Relaxed surfaces of Mn2As2O7 (C2/c)

Miller indices refer to the conventional cell with roughly a = 6.8 Å, b = 8.7 Å, c = 9.6 Å, beta = 103.5°. A slab's termination, or an adsorbate's site, needn't be the most stable one. Unless it was free, the lattice is the bulk crystal's, which may come from another functional.

A (110) slab with OH added as an adsorbate (8 As, 1 H, 8 Mn and 29 O atoms, net moment 1 μB), relaxed in r2SCAN with the first 14 atoms held:
46
Lattice="5.5242 0 0 -1.3106 9.5406 0 0 0 23.8151" pbc="T T F"
O 3.441 1.921 5.862
O 2.792 6.683 5.864
O 0.056 3.839 6.192
O -0.599 8.606 6.199
Mn 2.28 0.355 6.57
Mn 1.628 5.121 6.57
As 4.267 3.018 6.812
As 3.609 7.787 6.815
O 3.137 4.04 7.57
O 2.474 8.809 7.564
O 4.832 1.991 8.122
O 4.16 6.773 8.141
O 1.885 1.006 8.481
O 1.22 5.774 8.476
As 0.578 1.708 9.265
As -0.084 6.475 9.275
Mn 2.74 4.507 9.646
Mn 2.084 9.259 9.63
O 1.046 3.146 9.984
O 0.38 7.899 10.024
O 5.268 0.64 10.25
O 4.608 5.409 10.263
O 3.716 3.145 11.016
O 3.009 7.961 11.092
O 2.395 0.66 11.296
O 1.723 5.47 11.359
Mn 0.062 4.052 11.659
Mn -0.614 8.867 11.678
As 2.931 2.065 12.032
As 2.234 6.877 12.108
O 1.663 2.784 12.859
O 0.988 7.573 13.008
O 4.277 1.707 13.061
O 3.608 6.544 13.11
O -0.311 4.456 13.693
O -0.885 9.284 13.719
As 4.128 5.528 14.439
As 4.803 0.76 14.458
Mn 1.224 3.468 14.732
Mn 0.556 8.232 14.851
O 2.146 9.488 15.02
O 2.794 4.764 15.08
O 0.011 1.927 15.395
O -0.501 6.591 15.362
O -0.022 8.885 16.402
H 1.797 0.135 16.628

A (110) slab with O added as an adsorbate (8 As, 8 Mn and 29 O atoms), relaxed in r2SCAN with the first 14 atoms held:
45
Lattice="5.5242 0 0 -1.3106 9.5406 0 0 0 23.8151" pbc="T T F"
O 3.441 1.921 5.862
O 2.792 6.683 5.864
O 0.056 3.839 6.192
O -0.599 8.606 6.199
Mn 2.28 0.355 6.57
Mn 1.628 5.121 6.57
As 4.267 3.018 6.812
As 3.609 7.787 6.815
O 3.137 4.04 7.57
O 2.474 8.809 7.564
O 4.832 1.991 8.122
O 4.16 6.773 8.141
O 1.885 1.006 8.481
O 1.22 5.774 8.476
As 0.581 1.715 9.262
As -0.071 6.505 9.267
Mn 2.744 4.545 9.634
Mn 2.108 9.272 9.651
O 1.038 3.163 9.966
O 0.411 7.943 9.966
O 5.272 0.656 10.263
O 4.626 5.457 10.28
O 3.68 3.202 11.029
O 3.079 7.936 11.163
O 2.412 0.695 11.313
O 1.766 5.46 11.38
Mn 0.047 4.083 11.647
Mn -0.6 8.902 11.7
As 2.859 2.138 12.035
As 2.162 6.908 12.12
O 1.531 2.818 12.81
O 0.821 7.662 12.787
O 4.176 1.858 13.131
O 3.236 6.629 13.487
O -0.413 4.621 13.679
O -1.027 9.353 13.782
As 4.68 0.861 14.498
As 3.865 5.37 14.525
Mn 1.015 3.447 14.738
Mn 0.558 8.365 14.757
O 3.343 0.123 15.13
O 2.705 4.37 15.119
O -0.064 1.951 15.483
O 0.37 6.625 15.621
O 4.492 6.275 15.874

A (110) slab with O added as an adsorbate (8 As, 8 Mn and 29 O atoms, net moment 2 μB), relaxed in r2SCAN with the first 14 atoms held:
45
Lattice="5.5242 0 0 -1.3106 9.5406 0 0 0 23.8151" pbc="T T F"
O 3.441 1.921 5.862
O 2.792 6.683 5.864
O 0.056 3.839 6.192
O -0.599 8.606 6.199
Mn 2.28 0.355 6.57
Mn 1.628 5.121 6.57
As 4.267 3.018 6.812
As 3.609 7.787 6.815
O 3.137 4.04 7.57
O 2.474 8.809 7.564
O 4.832 1.991 8.122
O 4.16 6.773 8.141
O 1.885 1.006 8.481
O 1.22 5.774 8.476
As 0.575 1.704 9.272
As -0.081 6.48 9.267
Mn 2.739 4.493 9.633
Mn 2.085 9.284 9.647
O 1.032 3.135 10.012
O 0.391 7.917 9.986
O 5.265 0.645 10.263
O 4.61 5.411 10.252
O 3.059 7.926 11.014
O 3.653 3.199 11.111
O 1.737 5.44 11.29
O 2.379 0.705 11.369
Mn 0.04 4.094 11.663
Mn -0.592 8.824 11.664
As 2.27 6.846 12.028
As 2.87 2.117 12.125
O 1.004 7.564 12.859
O 1.605 2.803 13.006
O 4.234 1.794 13.147
O 3.618 6.491 13.056
O -0.217 4.542 13.699
O -0.969 9.236 13.694
As 4.772 0.752 14.448
As 4.128 5.536 14.454
Mn 0.565 8.225 14.746
Mn 1.105 3.506 14.846
O 2.819 4.665 14.979
O 2.139 9.518 15.095
O 0.151 1.81 15.374
O -0.657 6.697 15.391
O 0.571 4.199 16.243

A (110) slab with O2H added as an adsorbate (8 As, 1 H, 8 Mn and 30 O atoms, net moment 1 μB), relaxed in r2SCAN with the first 14 atoms held:
47
Lattice="5.5242 0 0 -1.3106 9.5406 0 0 0 23.8151" pbc="T T F"
O 3.441 1.921 5.862
O 2.792 6.683 5.864
O 0.056 3.839 6.192
O -0.599 8.606 6.199
Mn 2.28 0.355 6.57
Mn 1.628 5.121 6.57
As 4.267 3.018 6.812
As 3.609 7.787 6.815
O 3.137 4.04 7.57
O 2.474 8.809 7.564
O 4.832 1.991 8.122
O 4.16 6.773 8.141
O 1.885 1.006 8.481
O 1.22 5.774 8.476
As 0.576 1.708 9.271
As -0.08 6.481 9.268
Mn 2.748 4.496 9.635
Mn 2.083 9.287 9.641
O 1.036 3.138 10.009
O 0.392 7.919 9.984
O 5.264 0.647 10.26
O 4.618 5.417 10.265
O 3.052 7.929 11.02
O 3.669 3.189 11.089
O 1.754 5.433 11.311
O 2.381 0.701 11.356
Mn 0.051 4.081 11.681
Mn -0.6 8.838 11.658
As 2.253 6.857 12.031
As 2.87 2.119 12.104
O 0.967 7.565 12.842
O 1.609 2.816 12.977
O 4.221 1.798 13.142
O 3.578 6.554 13.113
O -0.252 4.55 13.711
O -0.994 9.247 13.697
As 4.103 5.537 14.447
As 4.749 0.766 14.456
Mn 0.542 8.262 14.714
Mn 1.171 3.488 14.87
O 2.778 4.716 15.015
O 2.11 9.52 15.084
O 0.106 1.818 15.395
O -0.65 6.675 15.42
O 0.479 4.06 16.496
H 0.315 5.885 16.668
O 0.95 5.233 17.05

A (110) slab with O2H added as an adsorbate (8 As, 1 H, 8 Mn and 30 O atoms, net moment 1 μB), relaxed in r2SCAN with the first 14 atoms held:
47
Lattice="5.5242 0 0 -1.3106 9.5406 0 0 0 23.8151" pbc="T T F"
O 3.441 1.921 5.862
O 2.792 6.683 5.864
O 0.056 3.839 6.192
O -0.599 8.606 6.199
Mn 2.28 0.355 6.57
Mn 1.628 5.121 6.57
As 4.267 3.018 6.812
As 3.609 7.787 6.815
O 3.137 4.04 7.57
O 2.474 8.809 7.564
O 4.832 1.991 8.122
O 4.16 6.773 8.141
O 1.885 1.006 8.481
O 1.22 5.774 8.476
As 0.576 1.706 9.273
As -0.082 6.476 9.268
Mn 2.741 4.487 9.636
Mn 2.084 9.279 9.642
O 1.035 3.133 10.019
O 0.389 7.911 9.991
O 4.612 5.401 10.25
O 5.263 0.646 10.261
O 3.06 7.917 11.003
O 3.664 3.198 11.121
O 1.732 5.434 11.292
O 2.384 0.697 11.357
Mn 0.043 4.095 11.688
Mn -0.597 8.831 11.659
As 2.277 6.839 12.022
As 2.878 2.104 12.119
O 1.027 7.555 12.872
O 1.607 2.785 12.995
O 3.656 6.447 13.007
O 4.223 1.782 13.159
O -1.006 9.206 13.682
O -0.176 4.554 13.761
As 4.158 5.576 14.45
As 4.748 0.721 14.46
Mn 0.553 8.242 14.747
Mn 1.137 3.449 14.839
O 2.87 4.716 15.034
O 2.104 9.496 15.094
O 0.096 1.763 15.41
O -0.655 6.735 15.404
O 0.683 4.176 16.437
H 2.48 4.026 16.94
O 1.717 3.418 17.029

A (110) slab (8 As, 8 Mn and 28 O atoms), relaxed in r2SCAN with the first 14 atoms held:
44
Lattice="5.5242 0 0 -1.3106 9.5406 0 0 0 23.8151" pbc="T T F"
O 3.441 1.921 5.862
O 2.792 6.683 5.864
O 0.056 3.839 6.192
O -0.599 8.606 6.199
Mn 2.28 0.355 6.57
Mn 1.628 5.121 6.57
As 4.267 3.018 6.812
As 3.609 7.787 6.815
O 3.137 4.04 7.57
O 2.474 8.809 7.564
O 4.832 1.991 8.122
O 4.16 6.773 8.141
O 1.885 1.006 8.481
O 1.22 5.774 8.476
As 0.58 1.716 9.268
As -0.079 6.486 9.27
Mn 2.749 4.513 9.634
Mn 2.095 9.28 9.632
O 1.045 3.153 9.987
O 0.394 7.921 9.989
O 5.275 0.657 10.268
O 4.619 5.428 10.273
O 3.705 3.171 11.043
O 3.051 7.944 11.046
O 2.409 0.676 11.333
O 1.755 5.448 11.332
Mn 0.051 4.088 11.684
Mn -0.604 8.858 11.684
As 2.879 2.114 12.048
As 2.225 6.884 12.049
O 1.579 2.824 12.842
O 0.924 7.594 12.843
O 4.168 1.836 13.176
O 3.513 6.604 13.177
O -0.329 4.562 13.752
O -0.985 9.332 13.752
As 4.718 0.818 14.501
As 4.063 5.587 14.501
Mn 1.178 3.481 14.748
Mn 0.522 8.252 14.749
O 3.4 0.002 15.118
O 2.746 4.77 15.118
O 0.014 1.918 15.453
O -0.641 6.688 15.454
